Relaxed crystal structures

BaRh4Sb12 (Im-3), relaxed in r2SCAN+rVV10:
{"group": "Im-3", "cell": {"a": 9.387}, "sites": [["Ba", "2a", 0, 0, 0], ["Rh", "8c", 0.25, 0.25, 0.25], ["Sb", "24g", 0, 0.158, 0.3444]]}

Co4SnSb12 (Im-3), relaxed in r2SCAN+rVV10:
{"group": "Im-3", "cell": {"a": 9.108}, "sites": [["Co", "8c", 0.25, 0.25, 0.25], ["Sn", "2a", 0, 0, 0], ["Sb", "24g", 0, 0.1584, 0.3324]]}

Ni4InSb12 (Im-3), relaxed in r2SCAN+rVV10:
{"group": "Im-3", "cell": {"a": 9.218}, "sites": [["Ni", "8c", 0.25, 0.25, 0.25], ["In", "2a", 0, 0, 0], ["Sb", "24g", 0, 0.1591, 0.3373]]}

Ni4HgSb12 (Im-3), relaxed in r2SCAN+rVV10:
{"group": "Im-3", "cell": {"a": 9.197}, "sites": [["Ni", "8c", 0.25, 0.25, 0.25], ["Hg", "2a", 0, 0, 0], ["Sb", "24g", 0, 0.1588, 0.3382]]}

RbCo4Sb12 (Im-3), relaxed in r2SCAN+rVV10:
{"group": "Im-3", "cell": {"a": 9.137}, "sites": [["Rb", "2a", 0, 0, 0], ["Co", "8c", 0.25, 0.25, 0.25], ["Sb", "24g", 0, 0.161, 0.3392]]}

KCo4Sb12 (Im-3), relaxed in r2SCAN+rVV10:
{"group": "Im-3", "cell": {"a": 9.117}, "sites": [["K", "2a", 0, 0, 0], ["Co", "8c", 0.25, 0.25, 0.25], ["Sb", "24g", 0, 0.1607, 0.3381]]}

LiNi4Sb12 (Im-3), relaxed in r2SCAN+rVV10:
{"group": "Im-3", "cell": {"a": 9.191}, "sites": [["Li", "2a", 0, 0, 0], ["Ni", "8c", 0.25, 0.25, 0.25], ["Sb", "24g", 0, 0.1587, 0.3352]]}

Ni4CdSb12 (Im-3), relaxed in r2SCAN+rVV10:
{"group": "Im-3", "cell": {"a": 9.197}, "sites": [["Ni", "8c", 0.25, 0.25, 0.25], ["Cd", "2a", 0, 0, 0], ["Sb", "24g", 0, 0.1585, 0.3368]]}

Ni4SnSb12 (Im-3), relaxed in r2SCAN+rVV10:
{"group": "Im-3", "cell": {"a": 9.216}, "sites": [["Ni", "8c", 0.25, 0.25, 0.25], ["Sn", "2a", 0, 0, 0], ["Sb", "24g", 0, 0.158, 0.3348]]}
